Relaxed crystal structures

HgBe4Se5 (I-4), relaxed in r2SCAN+rVV10:
{"group": "I-4", "cell": {"a": 8.403, "c": 5.364}, "sites": [["Hg", "2a", 0, 0, 0], ["Be", "8g", 0.099, 0.3072, 0.5026], ["Se", "2c", 0, 0.5, 0.25], ["Se", "8g", 0.1142, 0.7773, 0.7111]]}

HgBe4Se5 (P21), relaxed in r2SCAN+rVV10:
{"group": "P2_1", "cell": {"a": 6.492, "b": 6.204, "c": 9.942, "beta": 108.92}, "sites": [["Hg", "2a", 0.9344, 0, 0.1997], ["Be", "2a", 0.54, -0.0136, 0.4073], ["Be", "2a", 0.1365, -0.0103, 0.6032], ["Be", "2a", 0.7113, -0.0091, 0.7884], ["Be", "2a", 0.3406, -0.0085, 0.0031], ["Se", "2a", 0.9399, 0.4191, 0.1954], ["Se", "2a", 0.5439, 0.3549, 0.4051], ["Se", "2a", 0.1349, 0.3485, 0.5712], ["Se", "2a", 0.6825, 0.3505, 0.796], ["Se", "2a", 0.3649, 0.3495, 0.0288]]}

HgBe4Se5 (P-4m2), relaxed in r2SCAN+rVV10:
{"group": "P-4m2", "cell": {"a": 3.719, "c": 110.475}, "sites": [["Se", "1a", 0, 0, 0], ["Hg", "2g", 0, 0.5, 0.0168], ["Se", "2f", 0.5, 0.5, 0.0335], ["Hg", "2g", 0.5, 0, 0.0503], ["Se", "2e", 0, 0, 0.067], ["Hg", "2g", 0, 0.5, 0.0838], ["Se", "2f", 0.5, 0.5, 0.1005], ["Hg", "2g", 0.5, 0, 0.1172], ["Se", "2e", 0, 0, 0.1341], ["Be", "2g", 0, 0.5, 0.1452], ["Se", "2f", 0.5, 0.5, 0.1567], ["Be", "2g", 0.5, 0, 0.1681], ["Se", "2e", 0, 0, 0.1796], ["Be", "2g", 0, 0.5, 0.191], ["Se", "2f", 0.5, 0.5, 0.2025], ["Be", "2g", 0.5, 0, 0.2139], ["Se", "2e", 0, 0, 0.2254], ["Be", "2g", 0, 0.5, 0.2368], ["Se", "2f", 0.5, 0.5, 0.2482], ["Be", "2g", 0.5, 0, 0.2597], ["Se", "2e", 0, 0, 0.2711], ["Be", "2g", 0, 0.5, 0.2826], ["Se", "2f", 0.5, 0.5, 0.294], ["Be", "2g", 0.5, 0, 0.3055], ["Se", "2e", 0, 0, 0.3169], ["Be", "2g", 0, 0.5, 0.3283], ["Se", "2f", 0.5, 0.5, 0.3398], ["Be", "2g", 0.5, 0, 0.3512], ["Se", "2e", 0, 0, 0.3627], ["Be", "2g", 0, 0.5, 0.3741], ["Se", "2f", 0.5, 0.5, 0.3856], ["Be", "2g", 0.5, 0, 0.397], ["Se", "2e", 0, 0, 0.4084], ["Be", "2g", 0, 0.5, 0.4199], ["Se", "2f", 0.5, 0.5, 0.4313], ["Be", "2g", 0.5, 0, 0.4428], ["Se", "2e", 0, 0, 0.4542], ["Be", "2g", 0, 0.5, 0.4657], ["Se", "2f", 0.5, 0.5, 0.4771], ["Be", "2g", 0.5, 0, 0.4886], ["Se", "1d", 0, 0, 0.5]]}

HgBe4Se5 (P3), relaxed in r2SCAN+rVV10:
{"group": "P3", "cell": {"a": 7.293, "c": 25.045}, "sites": [["Be", "1a", 0, 0, 0.02], ["Be", "3d", 0.4571, -0.0074, -0.0019], ["Se", "1b", "1/3", "2/3", 0.0303], ["Se", "3d", 0.8539, 0.6614, 0.032], ["Be", "1b", "1/3", "2/3", 0.1203], ["Be", "3d", 0.8399, 0.6645, 0.1218], ["Se", "1c", "2/3", "1/3", 0.1515], ["Se", "3d", 0.1614, 0.3339, 0.1505], ["Be", "1c", "2/3", "1/3", 0.2408], ["Be", "3d", 0.1647, 0.3336, 0.2401], ["Se", "1a", 0, 0, 0.2692], ["Se", "3d", 0.5014, -0.0004, 0.2695], ["Be", "1a", 0, 0, 0.3588], ["Be", "3d", 0.5008, -0.0003, 0.3591], ["Se", "1b", "1/3", "2/3", 0.3884], ["Se", "3d", 0.8323, 0.6669, 0.3881], ["Be", "1b", "1/3", "2/3", 0.478], ["Be", "3d", 0.8314, 0.6673, 0.4776], ["Se", "1c", "2/3", "1/3", 0.5064], ["Se", "3d", 0.1701, 0.3332, 0.5069], ["Be", "1c", "2/3", "1/3", 0.5959], ["Be", "3d", 0.1648, 0.3241, 0.5966], ["Se", "1a", 0, 0, 0.629], ["Se", "3d", 0.4913, 0.0004, 0.6249], ["Hg", "3d", 0.3653, 0.0317, 0.7235], ["Se", "3d", 0.6762, -0.0146, 0.7675], ["Hg", "3d", 0.7116, 0.0551, 0.8691], ["Se", "3d", 0.3461, -0.0313, 0.9136]]}

HgBe4Se5 (Pna21), relaxed in r2SCAN+rVV10:
{"group": "Pna2_1", "cell": {"a": 6.495, "b": 18.801, "c": 6.203}, "sites": [["Hg", "4a", 0.833, 0.1005, 0], ["Be", "4a", 0.3321, 0.1987, 0.9886], ["Be", "4a", 0.3403, -0.0021, 0.9913], ["Be", "4a", 0.82, 0.8943, 0.9915], ["Be", "4a", 0.3377, 0.7965, 0.9911], ["Se", "4a", 0.839, 0.1025, 0.4195], ["Se", "4a", 0.336, 0.2028, 0.3555], ["Se", "4a", 0.3484, 0.0146, 0.3487], ["Se", "4a", 0.7868, 0.9027, 0.3505], ["Se", "4a", 0.3572, 0.7856, 0.3524]]}

HgBe4Se5 (C2), relaxed in r2SCAN+rVV10:
{"group": "C2", "cell": {"a": 11.782, "b": 5.326, "c": 12.107, "beta": 89.19}, "sites": [["Hg", "4c", 0.1476, 0.25, 0.0509], ["Be", "4c", 0.9566, 0.7373, 0.1677], ["Be", "4c", 0.756, 0.2439, 0.2712], ["Be", "4c", 0.5528, 0.7474, 0.3597], ["Be", "4c", 0.3525, 0.2488, 0.4516], ["Se", "2a", 0, 0.9008, 0], ["Se", "4c", 0.8151, 0.4824, 0.1345], ["Se", "4c", 0.6038, 0.0179, 0.2269], ["Se", "4c", 0.406, 0.4982, 0.3089], ["Se", "4c", 0.202, 0.0038, 0.4087], ["Se", "2b", 0, 0.499, 0.5]]}

HgBe4Se5 (Cmc21), relaxed in r2SCAN+rVV10:
{"group": "Cmc2_1", "cell": {"a": 18.966, "b": 6.487, "c": 6.173}, "sites": [["Hg", "4a", 0, 0.3263, 0], ["Be", "8b", 0.206, 0.3338, 0.9948], ["Be", "8b", 0.3921, 0.3417, 0.9997], ["Se", "4a", 0, 0.2765, 0.4207], ["Se", "8b", 0.1993, 0.3398, 0.3652], ["Se", "8b", 0.3833, 0.345, 0.3602]]}

HgBe4Se5 (Cc), relaxed in r2SCAN+rVV10:
{"group": "Cc", "cell": {"a": 18.831, "b": 6.494, "c": 9.791, "beta": 140.56}, "sites": [["Hg", "4a", 0, 0.3302, 0], ["Be", "4a", 0.2002, 0.3272, 0.9979], ["Be", "4a", 0.3949, 0.3395, 0.9893], ["Be", "4a", 0.606, 0.3397, 1.0128], ["Be", "4a", 0.7988, 0.326, 1.0056], ["Se", "4a", 0.1628, 0.3386, 0.415], ["Se", "4a", 0.3264, 0.3444, 0.3543], ["Se", "4a", 0.5537, 0.3526, 0.3519], ["Se", "4a", 0.7544, 0.3422, 0.3846], ["Se", "4a", 0.947, 0.2874, 0.364]]}

MgBe4Se5 (Cc), relaxed in r2SCAN+rVV10:
{"group": "Cc", "cell": {"a": 18.764, "b": 6.472, "c": 9.724, "beta": 140.76}, "sites": [["Mg", "4a", 0, 0.3327, 0], ["Be", "4a", 0.2034, 0.3302, 1.0061], ["Be", "4a", 0.3997, 0.3396, 1.0004], ["Be", "4a", 0.6086, 0.3376, 1.0177], ["Be", "4a", 0.8014, 0.326, 1.0116], ["Se", "4a", 0.1609, 0.3372, 0.4085], ["Se", "4a", 0.3354, 0.3412, 0.3677], ["Se", "4a", 0.5569, 0.3482, 0.3664], ["Se", "4a", 0.7574, 0.3398, 0.3919], ["Se", "4a", 0.9511, 0.2972, 0.375]]}

HgBe4Se5 (P21), relaxed in r2SCAN+rVV10:
{"group": "P2_1", "cell": {"a": 6.486, "b": 6.21, "c": 18.862, "beta": 90.02}, "sites": [["Hg", "2a", 0.8355, 0.0003, 0.1033], ["Hg", "2a", 0.8372, 0, 0.6969], ["Be", "2a", 0.3387, 0.9895, -0.0001], ["Be", "2a", 0.3385, 0.989, 0.2023], ["Be", "2a", 0.8177, 0.989, 0.3064], ["Be", "2a", 0.334, 0.9868, 0.4051], ["Be", "2a", 0.8328, 0.9826, 0.4957], ["Be", "2a", 0.3355, 0.9838, 0.5947], ["Be", "2a", 0.3392, 0.9887, 0.7979], ["Be", "2a", 0.819, 0.9904, 0.8994], ["Se", "2a", 0.3486, 0.3482, 0.0102], ["Se", "2a", 0.8426, 0.4175, 0.1011], ["Se", "2a", 0.349, 0.3471, 0.1906], ["Se", "2a", 0.784, 0.348, 0.303], ["Se", "2a", 0.3488, 0.3484, 0.4158], ["Se", "2a", 0.8411, 0.3529, 0.5003], ["Se", "2a", 0.3385, 0.3527, 0.5983], ["Se", "2a", 0.8415, 0.4174, 0.6969], ["Se", "2a", 0.3502, 0.3463, 0.7841], ["Se", "2a", 0.7853, 0.3482, 0.8989]]}

HgBe4Se5 (P21), relaxed in r2SCAN+rVV10:
{"group": "P2_1", "cell": {"a": 6.505, "b": 12.366, "c": 9.973, "beta": 109.17}, "sites": [["Hg", "2a", 0.8668, 0, 0.4013], ["Be", "2a", 0.4676, 0.9983, 0.6064], ["Be", "2a", 0.0667, 1.0008, 0.8023], ["Be", "2a", 0.6505, 0.9989, -0.0046], ["Be", "2a", 0.2778, 0.9982, 0.2028], ["Hg", "2a", -0.0008, 0.2533, 0.0022], ["Be", "2a", 0.6002, 0.2539, 0.2038], ["Be", "2a", 0.2146, 0.2495, 0.4067], ["Be", "2a", 0.7894, 0.2495, 0.5927], ["Be", "2a", 0.3986, 0.2432, 0.7989], ["Se", "2a", 0.8741, 0.2104, 0.3975], ["Se", "2a", 0.4712, 0.1833, 0.6041], ["Se", "2a", 0.0647, 0.1817, 0.7706], ["Se", "2a", 0.6209, 0.1786, 0.0041], ["Se", "2a", 0.3029, 0.1788, 0.229], ["Se", "2a", 0.0043, 0.4637, -0.0043], ["Se", "2a", 0.607, 0.4367, 0.2006], ["Se", "2a", 0.2086, 0.4291, 0.3726], ["Se", "2a", 0.7546, 0.4289, 0.5988], ["Se", "2a", 0.4272, 0.423, 0.8249]]}

HgBe4Se5 (Pna21), relaxed in r2SCAN:
{"group": "Pna2_1", "cell": {"a": 6.521, "b": 18.874, "c": 6.222}, "sites": [["Hg", "4a", 0.8333, 0.1004, 0], ["Be", "4a", 0.3326, 0.1988, 0.9886], ["Be", "4a", 0.3404, -0.002, 0.9915], ["Be", "4a", 0.8194, 0.8944, 0.9918], ["Be", "4a", 0.3373, 0.7965, 0.9915], ["Se", "4a", 0.8392, 0.1024, 0.4196], ["Se", "4a", 0.3363, 0.2028, 0.3561], ["Se", "4a", 0.3487, 0.0145, 0.3491], ["Se", "4a", 0.7866, 0.9026, 0.351], ["Se", "4a", 0.3568, 0.7857, 0.3528]]}
